Relaxed crystal structures

Tl2HgTe2 (I-42d), relaxed in r2SCAN+rVV10:
{"group": "I-42d", "cell": {"a": 7.122, "c": 13.672}, "sites": [["Hg", "4a", 0, 0, 0], ["Te", "8d", 0.2114, 0.25, 0.125], ["Tl", "8d", 0.6698, 0.25, 0.125]]}

Tl2ZnTe2 (I-42d), relaxed in r2SCAN+rVV10:
{"group": "I-42d", "cell": {"a": 6.939, "c": 13.245}, "sites": [["Zn", "4a", 0, 0, 0], ["Te", "8d", 0.1813, 0.25, 0.125], ["Tl", "8d", 0.6577, 0.25, 0.125]]}

Tl2HgTe2 (P21/c), relaxed in r2SCAN+rVV10:
{"group": "P2_1/c", "cell": {"a": 4.874, "b": 8.727, "c": 8.327, "beta": 91.26}, "sites": [["Hg", "2a", 0, 0, 0], ["Te", "4e", 0.2367, 0.1799, 0.7867], ["Tl", "4e", 0.2569, 0.6307, 0.0227]]}

Tl2HgTe2 (P21/c), relaxed in r2SCAN+rVV10:
{"group": "P2_1/c", "cell": {"a": 5.295, "b": 9.142, "c": 8.28, "beta": 120.05}, "sites": [["Hg", "2a", 0, 0, 0], ["Te", "4e", 0.0885, 0.3003, 0.3017], ["Tl", "4e", 0.3435, 0.586, 0.1322]]}

Tl2PdTe2 (Pbam), relaxed in r2SCAN+rVV10:
{"group": "Pbam", "cell": {"a": 6.148, "b": 11.928, "c": 3.978}, "sites": [["Pd", "2a", 0, 0, 0], ["Te", "4h", 0.187, 0.1136, 0.5], ["Tl", "4g", 0.633, 0.15, 0]]}

BaAu2Te2 (Pnma), relaxed in r2SCAN+rVV10:
{"group": "Pnma", "cell": {"a": 10.637, "b": 4.632, "c": 11.7}, "sites": [["Au", "4c", 0.0972, 0.25, 0.1279], ["Au", "4c", 0.0801, 0.25, 0.5182], ["Ba", "4c", 0.2693, 0.25, 0.8167], ["Te", "4c", 0.3354, 0.25, 0.5207], ["Te", "4c", 0.4506, 0.25, 0.1847]]}
